Relaxed point defects in CsHf2As3O12 (R-3c)

Each is one defect in a periodic cell, named by the atoms that it adds and removes. Nearby atoms may have rearranged, and its site needn't be the most stable one. Unless it was free, the lattice is the bulk crystal's, which may come from another functional.

One Hf vacancy (As18Cs6Hf11O72, net moment 2 μB), relaxed in r2SCAN:
107
Lattice="0 5.1206 -8.5809 0 15.3617 0 13.3036 -23.0425 0" pbc="T T T"
Cs 4.283 12.671 -8.572
Hf 4.59 2.472 -8.263
Cs 0.059 5.051 -8.341
Hf 8.714 -5.139 -8.196
Hf 13.274 -12.612 -8.061
O 10.248 -1.176 -7.858
O 2.672 7.185 -7.794
O 4.569 9.31 -7.752
O 7.441 -0.661 -7.726
O 9.23 1.574 -7.732
O 5.548 6.609 -7.717
O 11.788 -8.077 -7.577
O 1.322 14.573 -7.571
O 0.3 17.212 -7.632
O 8.98 -3.477 -7.075
O 7.122 -5.569 -6.974
O 5.68 1.261 -7.037
O 3.012 1.874 -7.001
O 5.017 4.033 -6.988
O 0.508 12.051 -6.983
O 11.669 -12.898 -6.871
O 9.843 -6.317 -6.897
O 1.269 9.398 -6.876
As 10.096 -2.297 -6.567
As 6.517 -0.075 -6.453
As 5.632 5.508 -6.455
As 1.831 7.858 -6.494
As 10.076 -13.18 -6.418
As 5.537 -5.624 -6.443
As 1.441 2.044 -6.432
As 10.811 -7.561 -6.316
As 1.223 13.425 -6.349
O 11.507 -3.01 -6.143
O 9.399 -11.713 -5.983
O 5.446 -1.281 -5.981
O 1.677 3.714 -6.029
O 7.243 5.359 -6.02
O 0.555 6.851 -6.033
O 9.878 -8.88 -5.85
O 5.024 -4.104 -5.943
O 2.786 13.087 -5.851
O 9.332 -1.558 -5.238
O 10.157 -14.153 -5.068
O 7.352 0.459 -5.102
O 4.76 5.942 -5.092
O 2.79 8.128 -5.146
O 5.515 8.712 -5.116
O 11.659 -7.001 -4.972
O 1.227 1.188 -5.02
O 0.282 13.851 -5.029
Hf 8.81 -10.227 -4.687
Hf 4.468 -2.577 -4.682
Cs 8.898 -5.004 -4.322
Cs 4.554 2.458 -4.316
Cs 13.272 -12.8 -4.198
Hf 9 -0.054 -3.925
Hf 4.29 7.575 -3.91
Hf 13.25 -7.604 -3.774
O 8.386 -8.623 -3.484
O 6.114 -3.057 -3.516
O 7.578 3.956 -3.496
O 3.259 11.62 -3.467
O 10.396 -10.748 -3.427
O 4.114 -0.967 -3.43
O 0.184 7.123 -3.241
O 1.01 4.067 -3.112
O 12.899 -18.684 -2.943
O 3.121 6.142 -2.943
O 10.705 -15.558 -2.789
O 8.21 1.434 -2.65
O 12.157 -8.841 -2.587
O 5.916 -7.866 -2.608
O 8.094 -1.397 -2.633
O 1.589 -0.325 -2.599
O 3.595 9.046 -2.605
O 12.823 -6.057 -2.471
As 7.014 -2.589 -2.174
As 7.593 2.92 -2.165
As 12.256 -15.699 -2.141
As 11.232 -10.156 -2.096
As 7.516 -8.117 -2.142
As 3.18 -0.517 -2.109
As 2.21 5.021 -2.123
As 3.206 10.608 -2.128
As 12.288 -19.982 -1.827
O 10.62 -4.597 -1.71
O 3.232 3.755 -1.715
O 8.288 -6.7 -1.645
O 7.851 -3.932 -1.621
O 3.787 0.957 -1.585
O 5.991 2.792 -1.633
O 12.255 -11.372 -1.539
O 1.631 10.633 -1.532
O 12.623 -14.215 -1.385
O 12.065 -16.81 -0.872
O 8.532 -11.925 -0.872
O 7.428 -9.238 -0.896
O 4.277 -4.298 -0.913
O 6.084 -1.984 -0.911
O 10.287 -9.631 -0.819
O 3.2 -1.609 -0.831
O 1.526 5.756 -0.804
O 13.053 -19.639 -0.385
Hf 8.955 -5.188 -0.395
Hf 4.326 2.536 -0.407
Hf 13.285 -12.652 -0.309
Cs 9.123 -15.249 -0.03
